Relaxed structures from a DFT study of B2 adsorbed on Si-terminated CoSi2(111)

They can include metastable forms and reference structures, such as a clean host or a free molecule. Learned potentials proposed many of the starting structures, and made any amorphous part.

A slab (B2Co36Si72), relaxed in rev-vdW-DF2 with the first 54 atoms held:
110
Lattice="11.3475 0 0 -5.6737 9.8272 0 0 0 25" pbc="T T F"
Si 0 2.184 6
Si 3.783 2.184 6
Si 7.565 2.184 6
Si -1.891 5.46 6
Si 1.891 5.46 6
Si 5.674 5.46 6
Si -3.782 8.735 6
Si 0 8.735 6
Si 3.783 8.735 6
Co 1.891 1.092 6.772
Co 5.674 1.092 6.772
Co 9.456 1.092 6.772
Co 0 4.368 6.772
Co 3.783 4.368 6.772
Co 7.565 4.368 6.772
Co -1.891 7.643 6.772
Co 1.891 7.643 6.772
Co 5.674 7.643 6.772
Si 0 0 7.544
Si 3.783 0 7.544
Si 7.565 0 7.544
Si -1.891 3.276 7.544
Si 1.891 3.276 7.544
Si 5.674 3.276 7.544
Si -3.783 6.552 7.544
Si 0 6.552 7.544
Si 3.783 6.552 7.544
Si 1.891 1.092 9.088
Si 5.674 1.092 9.088
Si 9.456 1.092 9.088
Si 0 4.368 9.088
Si 3.783 4.368 9.088
Si 7.565 4.368 9.088
Si -1.891 7.643 9.088
Si 1.891 7.643 9.088
Si 5.674 7.643 9.088
Co 0 0 9.861
Co 3.783 0 9.861
Co 7.565 0 9.861
Co -1.891 3.276 9.861
Co 1.891 3.276 9.861
Co 5.674 3.276 9.861
Co -3.783 6.552 9.861
Co 0 6.552 9.861
Co 3.783 6.552 9.861
Si 0 2.184 10.633
Si 3.783 2.184 10.633
Si 7.565 2.184 10.633
Si -1.891 5.46 10.633
Si 1.891 5.46 10.633
Si 5.674 5.46 10.633
Si -3.782 8.735 10.633
Si 0 8.735 10.633
Si 3.783 8.735 10.633
Si 7.582 0.004 12.17
Si 1.928 3.233 12.196
Si -1.865 3.274 12.172
Si 5.697 3.264 12.17
Si 3.763 6.522 12.188
Si 7.569 6.543 12.184
Si -0.003 6.578 12.194
Si -1.867 9.822 12.185
Si 5.684 9.805 12.185
Co 0.018 2.162 12.94
Co 7.594 2.189 12.943
Co 1.853 5.42 12.926
Co 5.661 5.447 12.933
Co -1.886 5.463 12.944
Co -3.766 8.727 12.93
Co 3.779 8.705 12.934
Co 3.844 2.161 12.986
Co 0.025 8.776 12.99
Si 1.916 1.083 13.708
Si 9.487 1.055 13.694
Si -0.038 4.333 13.742
Si 3.765 4.363 13.701
Si 7.558 4.399 13.7
Si 1.888 7.611 13.705
Si 5.682 7.635 13.702
Si -1.875 7.653 13.713
Si 5.729 1.114 13.82
Si 7.669 2.241 15.147
Si 0.017 2.126 15.245
Si 1.78 5.388 15.223
Si -1.925 5.491 15.248
Si 5.64 5.463 15.227
Si -3.757 8.739 15.236
Si 3.774 8.692 15.23
Si 3.878 2.172 15.299
Si 0.045 8.813 15.302
Co 9.487 1.026 16.031
Co 1.969 1.096 16.014
Co 3.668 4.395 16.003
Co 7.527 4.425 16.038
Co 1.862 7.518 16.009
Co 5.671 7.633 16.012
Co -1.84 7.697 16.023
Co -0.113 4.294 16.086
Co 5.909 1.22 16.268
Si 3.79 6.55 16.637
Si 3.866 0.047 16.715
Si 1.821 3.264 16.685
Si -0.042 6.485 16.693
Si -3.753 6.631 16.663
Si -5.592 9.807 16.653
Si 9.355 3.215 16.801
Si 5.377 3.503 16.899
Si 1.939 9.444 16.91
B 7.962 1.478 17.221
B 7.161 2.874 17.222

A slab (B2Co36Si72), relaxed in rev-vdW-DF2 with the first 54 atoms held:
110
Lattice="11.3475 0 0 -5.6737 9.8272 0 0 0 25" pbc="T T F"
Si 0 2.184 6
Si 3.783 2.184 6
Si 7.565 2.184 6
Si -1.891 5.46 6
Si 1.891 5.46 6
Si 5.674 5.46 6
Si -3.782 8.735 6
Si 0 8.735 6
Si 3.783 8.735 6
Co 1.891 1.092 6.772
Co 5.674 1.092 6.772
Co 9.456 1.092 6.772
Co 0 4.368 6.772
Co 3.783 4.368 6.772
Co 7.565 4.368 6.772
Co -1.891 7.643 6.772
Co 1.891 7.643 6.772
Co 5.674 7.643 6.772
Si 0 0 7.544
Si 3.783 0 7.544
Si 7.565 0 7.544
Si -1.891 3.276 7.544
Si 1.891 3.276 7.544
Si 5.674 3.276 7.544
Si -3.783 6.552 7.544
Si 0 6.552 7.544
Si 3.783 6.552 7.544
Si 1.891 1.092 9.088
Si 5.674 1.092 9.088
Si 9.456 1.092 9.088
Si 0 4.368 9.088
Si 3.783 4.368 9.088
Si 7.565 4.368 9.088
Si -1.891 7.643 9.088
Si 1.891 7.643 9.088
Si 5.674 7.643 9.088
Co 0 0 9.861
Co 3.783 0 9.861
Co 7.565 0 9.861
Co -1.891 3.276 9.861
Co 1.891 3.276 9.861
Co 5.674 3.276 9.861
Co -3.783 6.552 9.861
Co 0 6.552 9.861
Co 3.783 6.552 9.861
Si 0 2.184 10.633
Si 3.783 2.184 10.633
Si 7.565 2.184 10.633
Si -1.891 5.46 10.633
Si 1.891 5.46 10.633
Si 5.674 5.46 10.633
Si -3.782 8.735 10.633
Si 0 8.735 10.633
Si 3.783 8.735 10.633
Si -1.882 3.277 12.184
Si 1.905 3.255 12.173
Si 5.697 3.277 12.185
Si 0.021 6.537 12.17
Si 3.787 6.535 12.17
Si -3.767 6.583 12.188
Si -1.837 9.818 12.196
Si 1.907 9.808 12.185
Si 5.65 9.817 12.194
Co -0.001 2.178 12.945
Co 3.81 2.179 12.94
Co 7.58 2.174 12.93
Co 1.901 5.433 12.943
Co -1.887 5.477 12.933
Co 5.698 5.477 12.934
Co -3.768 8.788 12.926
Co 0.05 8.694 12.986
Co 3.759 8.693 12.989
Si 1.902 1.142 13.742
Si 5.694 1.075 13.708
Si 9.456 1.074 13.713
Si -0.031 4.359 13.701
Si 3.829 4.36 13.695
Si 7.576 4.364 13.702
Si -1.897 7.661 13.7
Si 5.7 7.662 13.705
Si 1.9 7.585 13.819
Si 1.894 5.343 15.148
Si -0.044 2.199 15.249
Si 3.841 2.198 15.245
Si 7.575 2.159 15.236
Si -1.912 5.488 15.227
Si 5.708 5.489 15.23
Si -3.776 8.868 15.223
Si 0.058 8.659 15.299
Si 3.737 8.658 15.302
Co 5.708 1.023 16.014
Co 9.436 1.022 16.022
Co -0.068 4.374 16.039
Co 3.856 4.375 16.032
Co 7.573 4.375 16.012
Co -1.973 7.729 16.003
Co 5.767 7.732 16.009
Co 1.898 1.226 16.086
Co 1.897 7.377 16.267
Si -3.778 6.546 16.639
Si 0.037 0.069 16.693
Si 3.758 0.067 16.684
Si 5.733 3.216 16.654
Si 9.403 3.212 16.663
Si 1.893 9.731 16.716
Si 1.895 3.393 16.8
Si -0.346 6.694 16.898
Si 4.137 6.7 16.907
B 1.092 5.468 17.226
B 2.7 5.47 17.221

A slab (B2Co36Si72), relaxed in rev-vdW-DF2 with the first 54 atoms held:
110
Lattice="11.3475 0 0 -5.6737 9.8272 0 0 0 25" pbc="T T F"
Si 0 2.184 6
Si 3.783 2.184 6
Si 7.565 2.184 6
Si -1.891 5.46 6
Si 1.891 5.46 6
Si 5.674 5.46 6
Si -3.782 8.735 6
Si 0 8.735 6
Si 3.783 8.735 6
Co 1.891 1.092 6.772
Co 5.674 1.092 6.772
Co 9.456 1.092 6.772
Co 0 4.368 6.772
Co 3.783 4.368 6.772
Co 7.565 4.368 6.772
Co -1.891 7.643 6.772
Co 1.891 7.643 6.772
Co 5.674 7.643 6.772
Si 0 0 7.544
Si 3.783 0 7.544
Si 7.565 0 7.544
Si -1.891 3.276 7.544
Si 1.891 3.276 7.544
Si 5.674 3.276 7.544
Si -3.783 6.552 7.544
Si 0 6.552 7.544
Si 3.783 6.552 7.544
Si 1.891 1.092 9.088
Si 5.674 1.092 9.088
Si 9.456 1.092 9.088
Si 0 4.368 9.088
Si 3.783 4.368 9.088
Si 7.565 4.368 9.088
Si -1.891 7.643 9.088
Si 1.891 7.643 9.088
Si 5.674 7.643 9.088
Co 0 0 9.861
Co 3.783 0 9.861
Co 7.565 0 9.861
Co -1.891 3.276 9.861
Co 1.891 3.276 9.861
Co 5.674 3.276 9.861
Co -3.783 6.552 9.861
Co 0 6.552 9.861
Co 3.783 6.552 9.861
Si 0 2.184 10.633
Si 3.783 2.184 10.633
Si 7.565 2.184 10.633
Si -1.891 5.46 10.633
Si 1.891 5.46 10.633
Si 5.674 5.46 10.633
Si -3.782 8.735 10.633
Si 0 8.735 10.633
Si 3.783 8.735 10.633
Si -1.827 9.81 12.147
Si 5.651 9.793 12.143
Si 9.473 3.24 12.197
Si 1.894 3.312 12.157
Si 5.722 3.331 12.192
Si -3.767 6.523 12.186
Si 0.015 6.537 12.185
Si 3.785 6.553 12.195
Si 1.909 9.821 12.196
Co 3.859 2.235 12.887
Co -1.873 5.422 12.95
Co -3.774 8.724 12.934
Co 0.014 2.128 13.003
Co 7.559 2.179 12.963
Co 1.891 5.459 12.953
Co 5.675 5.5 13.002
Co 0.02 8.727 12.952
Co 3.797 8.736 12.998
Si 2.004 1.125 13.34
Si 5.657 1.086 13.728
Si 3.78 4.37 13.742
Si 7.56 4.368 13.745
Si -1.833 7.594 13.693
Si 1.899 7.638 13.735
Si 9.413 1.086 13.756
Si 0.013 4.35 13.757
Si 5.659 7.663 13.778
Si -3.67 8.486 15.124
Si 3.582 2.112 15.191
Si 7.42 2.168 15.286
Si -0.209 2.257 15.285
Si -1.87 5.421 15.272
Si 1.857 5.488 15.263
Si 5.605 5.514 15.334
Si 0.002 8.697 15.269
Si 3.777 8.766 15.319
Co 1.548 0.881 15.444
Co 5.458 1.067 16.043
Co -1.855 7.588 16.037
Co 1.909 7.652 16.04
Co 9.303 1.15 16.092
Co 0.034 4.33 16.107
Co 3.648 4.281 16.062
Co 7.487 4.365 16.054
Co 5.779 7.861 16.221
Si 7.419 0.021 16.705
Si 5.592 3.273 16.687
Si -0.001 6.519 16.745
Si 3.806 6.555 16.725
Si 1.796 2.922 16.838
Si 9.388 3.356 16.759
Si -3.748 6.497 16.767
Si -2.122 9.819 16.839
B -4.229 9.22 17.013
Si 10.991 0.201 17.148
B 1.732 0.969 17.483
